Relaxed structures: Pm-3m Cu3Au(100) on Fm-3m LaS(100)

5 cells of Cu3Au(100) on 4 of LaS(100), with [02-1] along [011]; the film is strained by −0.4% and −0.4% in the plane and +0.6% along its normal. The learned potential PET-MAD placed the film on the substrate, for up to three pairs of terminations. DFT then relaxed up to 6 Å on each side of the interface, with the rest of the substrate held and the rest of the film rigid, and the same atoms of each slab alone.

The interface (20 Au, 60 Cu, 16 La and 16 S atoms), relaxed in r2SCAN+rVV10:
112
Lattice="8.2953 0 0 0 8.2953 0 0 0 38.4" pbc="T T F"
S 4.146 0.006 6.76
S 8.294 0.006 6.76
S 4.146 4.153 6.76
S 8.294 4.153 6.76
La 2.072 2.08 7.007
La 6.219 2.08 7.007
La 2.072 6.227 7.007
La 6.219 6.227 7.007
La 0 0.004 9.805
La 4.148 0.004 9.805
S 2.072 2.078 9.814
S 6.22 2.078 9.814
La 0 4.152 9.805
La 4.148 4.152 9.805
S 2.072 6.226 9.814
S 6.22 6.226 9.814
La 2.082 2.07 12.668
La 6.219 2.07 12.668
La 2.082 6.228 12.667
La 6.218 6.228 12.667
S 0.003 4.149 12.815
S 0.002 0.001 12.854
S 4.15 0.001 12.878
S 4.15 4.149 12.854
S 2.09 2.089 15.522
S 6.242 2.061 15.522
S 2.063 6.235 15.521
S 6.211 6.204 15.521
La 0.007 4.148 15.821
La 0 0 15.939
La 4.151 4.143 15.939
La 4.153 0.001 16.034
Au 1.639 0.788 18.595
Au 4.91 2.472 18.594
Au 3.327 5.811 18.592
Au 6.595 7.501 18.591
Cu 7.44 1.675 18.726
Cu 2.437 3.319 18.726
Au 8.262 4.144 18.725
Cu 5.796 4.968 18.734
Cu 0.793 6.612 18.734
Cu 4.114 8.291 18.922
Cu 0.802 2.447 20.543
Cu 6.569 3.308 20.546
Cu 4.115 4.143 20.531
Cu 1.665 4.975 20.543
Cu 7.431 5.838 20.546
Cu 8.263 8.291 20.531
Cu 5.812 0.84 20.552
Cu 3.271 1.69 20.554
Cu 4.963 6.597 20.552
Cu 2.423 7.443 20.553
Au 1.628 0.821 22.444
Cu 7.436 1.658 22.419
Au 4.943 2.483 22.445
Cu 2.454 3.314 22.419
Au 8.265 4.142 22.418
Cu 5.78 4.971 22.418
Au 3.29 5.802 22.445
Cu 0.798 6.627 22.419
Au 6.605 7.464 22.445
Cu 4.117 8.29 22.378
Cu 5.776 0.824 24.328
Cu 3.287 1.654 24.328
Cu 0.799 2.483 24.328
Cu 6.605 3.313 24.328
Cu 4.117 4.143 24.328
Cu 1.628 4.972 24.328
Cu 7.435 5.801 24.328
Cu 4.946 6.631 24.328
Cu 2.458 7.461 24.328
Cu 8.264 8.29 24.328
Au 1.628 0.824 26.202
Cu 7.435 1.654 26.202
Au 4.946 2.483 26.202
Cu 2.458 3.313 26.202
Au 8.264 4.143 26.202
Cu 5.776 4.972 26.202
Au 3.287 5.801 26.202
Cu 0.799 6.631 26.202
Au 6.605 7.461 26.202
Cu 4.117 8.29 26.202
Cu 5.77 0.82 28.064
Cu 3.287 1.652 28.064
Cu 0.793 2.479 28.064
Cu 6.605 3.311 28.064
Cu 4.111 4.138 28.064
Cu 1.628 4.97 28.064
Cu 7.429 5.797 28.064
Cu 4.946 6.629 28.064
Cu 2.452 7.456 28.064
Cu 8.264 8.288 28.064
Au 1.63 0.823 29.933
Cu 7.435 1.652 29.942
Au 4.948 2.482 29.933
Cu 2.458 3.311 29.942
Au 8.266 4.141 29.933
Cu 5.776 4.971 29.942
Au 3.289 5.8 29.933
Cu 0.799 6.63 29.942
Au 6.607 7.459 29.933
Cu 4.117 8.289 29.942
Cu 5.777 0.821 31.752
Cu 3.289 1.649 31.752
Cu 0.8 2.48 31.752
Cu 6.607 3.308 31.752
Cu 4.118 4.139 31.752
Cu 1.63 4.967 31.752
Cu 7.436 5.798 31.752
Cu 4.948 6.626 31.752
Cu 2.459 7.457 31.752
Cu 8.266 8.285 31.752

The strained slab of Pm-3m Cu3Au(100) alone (20 Au and 60 Cu atoms), relaxed in r2SCAN+rVV10:
80
Lattice="8.2953 0 0 0 8.2953 0 0 0 26.88" pbc="T T F"
Au 1.633 0.827 6.835
Au 4.951 2.486 6.835
Au 8.269 4.145 6.835
Au 3.292 5.804 6.835
Au 6.61 7.463 6.835
Cu 7.44 1.657 6.947
Cu 2.462 3.316 6.947
Cu 5.781 4.975 6.947
Cu 0.803 6.634 6.947
Cu 4.122 8.293 6.947
Cu 5.781 0.827 8.707
Cu 3.292 1.657 8.707
Cu 0.803 2.486 8.707
Cu 6.61 3.316 8.707
Cu 4.122 4.146 8.707
Cu 1.633 4.975 8.707
Cu 7.44 5.805 8.707
Cu 4.951 6.634 8.707
Cu 2.462 7.464 8.707
Cu 8.269 8.293 8.707
Au 1.633 0.828 10.623
Cu 7.44 1.657 10.587
Au 4.951 2.487 10.623
Cu 2.462 3.317 10.587
Au 8.269 4.146 10.623
Cu 5.78 4.976 10.587
Au 3.292 5.805 10.623
Cu 0.803 6.635 10.587
Au 6.61 7.464 10.623
Cu 4.122 8.294 10.587
Cu 5.78 0.828 12.524
Cu 3.292 1.658 12.524
Cu 0.803 2.487 12.524
Cu 6.61 3.317 12.524
Cu 4.122 4.146 12.524
Cu 1.633 4.976 12.524
Cu 7.44 5.806 12.524
Cu 4.951 6.635 12.524
Cu 2.462 7.465 12.524
Cu 8.269 8.294 12.524
Au 1.633 0.828 14.398
Cu 7.44 1.658 14.398
Au 4.951 2.487 14.398
Cu 2.462 3.317 14.398
Au 8.269 4.146 14.398
Cu 5.78 4.976 14.398
Au 3.292 5.806 14.398
Cu 0.803 6.635 14.398
Au 6.61 7.465 14.398
Cu 4.122 8.294 14.398
Cu 5.774 0.824 16.26
Cu 3.292 1.656 16.26
Cu 0.797 2.483 16.26
Cu 6.61 3.315 16.26
Cu 4.115 4.142 16.26
Cu 1.632 4.974 16.26
Cu 7.434 5.801 16.26
Cu 4.95 6.633 16.26
Cu 2.456 7.46 16.26
Cu 8.269 8.292 16.26
Au 1.634 0.827 18.129
Cu 7.44 1.656 18.138
Au 4.952 2.486 18.129
Cu 2.463 3.315 18.138
Au 8.271 4.145 18.129
Cu 5.781 4.974 18.138
Au 3.293 5.804 18.129
Cu 0.804 6.634 18.138
Au 6.612 7.463 18.129
Cu 4.122 8.293 18.138
Cu 5.782 0.825 19.948
Cu 3.293 1.653 19.948
Cu 0.805 2.484 19.948
Cu 6.612 3.312 19.948
Cu 4.123 4.143 19.948
Cu 1.635 4.971 19.948
Cu 7.441 5.802 19.948
Cu 4.953 6.63 19.948
Cu 2.464 7.461 19.948
Cu 8.271 8.289 19.948

The interface (20 Au, 60 Cu, 16 La and 16 S atoms), relaxed in r2SCAN+rVV10:
112
Lattice="8.2953 0 0 0 8.2953 0 0 0 38.4" pbc="T T F"
S 4.146 0.006 6.919
S 8.294 0.006 6.919
S 4.146 4.153 6.919
S 8.294 4.153 6.919
La 2.072 2.08 7.166
La 6.219 2.08 7.166
La 2.072 6.227 7.166
La 6.219 6.227 7.166
La 0 0.004 9.963
La 4.148 0.004 9.963
S 2.072 2.078 9.972
S 6.22 2.078 9.972
La 0 4.152 9.963
La 4.148 4.152 9.963
S 2.072 6.226 9.972
S 6.22 6.226 9.972
La 2.054 2.074 12.832
La 6.213 2.061 12.832
La 2.067 6.209 12.834
La 6.2 6.223 12.832
S 8.276 4.147 12.942
S 4.127 8.294 12.947
S 4.141 4.138 12.952
S 8.288 8.286 12.951
S 6.224 2.02 15.723
S 2.014 2.102 15.726
S 2.07 6.173 15.725
S 6.165 6.237 15.717
La 4.113 0.017 15.926
La 4.13 4.106 15.935
La 8.251 4.168 15.902
La 8.286 8.247 15.931
Cu 6.363 1.091 18.375
Cu 1.358 2.705 18.377
Cu 2.188 5.275 18.374
Cu 5.5 6.847 18.391
Cu 3.875 1.941 18.545
Cu 7.998 6.078 18.541
Cu 7.108 3.607 18.582
Cu 2.98 7.76 18.592
Cu 0.569 0.239 18.658
Cu 4.696 4.403 18.661
Au 4.725 0.259 20.344
Cu 0.527 4.404 20.3
Cu 3.847 6.077 20.343
Cu 7.165 7.735 20.348
Cu 2.2 1.088 20.423
Au 7.987 1.939 20.365
Cu 5.494 2.753 20.428
Au 2.956 3.583 20.363
Au 6.345 5.275 20.443
Au 1.366 6.853 20.443
Cu 0.519 0.267 22.273
Cu 6.338 1.094 22.278
Cu 3.843 1.919 22.273
Cu 1.345 2.75 22.28
Cu 7.17 3.579 22.284
Cu 4.65 4.416 22.27
Cu 2.187 5.219 22.298
Cu 7.996 6.068 22.309
Cu 5.502 6.918 22.291
Cu 3.042 7.723 22.275
Au 4.674 0.262 24.187
Cu 2.185 1.092 24.187
Au 7.992 1.921 24.187
Cu 5.503 2.751 24.187
Au 3.015 3.58 24.187
Cu 0.526 4.41 24.187
Au 6.333 5.239 24.187
Cu 3.844 6.069 24.187
Au 1.356 6.899 24.187
Cu 7.163 7.728 24.187
Cu 0.526 0.262 26.061
Cu 6.333 1.092 26.061
Cu 3.844 1.921 26.061
Cu 1.356 2.751 26.061
Cu 7.163 3.58 26.061
Cu 4.674 4.41 26.061
Cu 2.185 5.239 26.061
Cu 7.992 6.069 26.061
Cu 5.503 6.899 26.061
Cu 3.015 7.728 26.061
Au 4.674 0.261 27.914
Cu 2.186 1.091 27.924
Au 7.992 1.921 27.914
Cu 5.504 2.75 27.924
Au 3.015 3.58 27.914
Cu 0.527 4.409 27.924
Au 6.333 5.239 27.914
Cu 3.845 6.068 27.924
Au 1.356 6.898 27.914
Cu 7.163 7.728 27.924
Cu 0.533 0.262 29.784
Cu 6.335 1.091 29.784
Cu 3.851 1.921 29.784
Cu 1.357 2.75 29.784
Cu 7.169 3.581 29.784
Cu 4.676 4.409 29.784
Cu 2.192 5.24 29.784
Cu 7.994 6.068 29.784
Cu 5.51 6.899 29.784
Cu 3.016 7.727 29.784
Cu 2.189 1.089 31.517
Cu 5.507 2.748 31.517
Cu 0.53 4.407 31.517
Cu 3.848 6.066 31.517
Cu 7.166 7.725 31.517
Au 4.676 0.259 31.654
Au 7.994 1.918 31.654
Au 3.016 3.577 31.654
Au 6.335 5.236 31.654
Au 1.357 6.895 31.654

The strained slab of Pm-3m Cu3Au(100) alone (20 Au and 60 Cu atoms), relaxed in r2SCAN+rVV10:
80
Lattice="8.2953 0 0 0 8.2953 0 0 0 26.88" pbc="T T F"
Cu 0.508 0.25 6.834
Cu 6.315 1.08 6.834
Cu 3.826 1.909 6.834
Cu 1.338 2.739 6.834
Cu 7.144 3.568 6.834
Cu 4.656 4.398 6.834
Cu 2.167 5.227 6.834
Cu 7.974 6.057 6.834
Cu 5.485 6.886 6.834
Cu 2.997 7.716 6.834
Au 4.656 0.251 8.672
Cu 2.167 1.08 8.652
Au 7.974 1.91 8.672
Cu 5.485 2.739 8.652
Au 2.997 3.569 8.672
Cu 0.508 4.398 8.652
Au 6.315 5.228 8.672
Cu 3.826 6.057 8.652
Au 1.337 6.887 8.672
Cu 7.144 7.716 8.652
Cu 0.507 0.251 10.574
Cu 6.314 1.081 10.574
Cu 3.826 1.91 10.574
Cu 1.337 2.74 10.574
Cu 7.144 3.569 10.574
Cu 4.655 4.399 10.574
Cu 2.167 5.228 10.574
Cu 7.973 6.058 10.574
Cu 5.485 6.887 10.574
Cu 2.996 7.717 10.574
Au 4.656 0.251 12.482
Cu 2.167 1.081 12.482
Au 7.974 1.911 12.482
Cu 5.485 2.74 12.482
Au 2.997 3.569 12.482
Cu 0.508 4.399 12.482
Au 6.315 5.229 12.482
Cu 3.826 6.058 12.482
Au 1.338 6.888 12.482
Cu 7.144 7.717 12.482
Cu 0.508 0.251 14.356
Cu 6.315 1.081 14.356
Cu 3.826 1.911 14.356
Cu 1.338 2.74 14.356
Cu 7.144 3.569 14.356
Cu 4.656 4.399 14.356
Cu 2.167 5.229 14.356
Cu 7.974 6.058 14.356
Cu 5.485 6.888 14.356
Cu 2.997 7.717 14.356
Au 4.656 0.251 16.208
Cu 2.168 1.08 16.219
Au 7.974 1.91 16.208
Cu 5.486 2.739 16.219
Au 2.997 3.569 16.208
Cu 0.509 4.399 16.219
Au 6.315 5.228 16.208
Cu 3.827 6.058 16.219
Au 1.338 6.887 16.208
Cu 7.145 7.717 16.219
Cu 0.515 0.252 18.078
Cu 6.316 1.08 18.079
Cu 3.833 1.911 18.078
Cu 1.339 2.739 18.079
Cu 7.151 3.57 18.078
Cu 4.657 4.398 18.079
Cu 2.174 5.229 18.078
Cu 7.975 6.057 18.079
Cu 5.492 6.888 18.078
Cu 2.998 7.716 18.079
Cu 2.171 1.078 19.812
Cu 5.489 2.737 19.812
Cu 0.512 4.396 19.812
Cu 3.83 6.055 19.812
Cu 7.148 7.714 19.812
Au 4.657 0.248 19.949
Au 7.975 1.907 19.949
Au 2.998 3.566 19.949
Au 6.316 5.225 19.949
Au 1.339 6.884 19.949
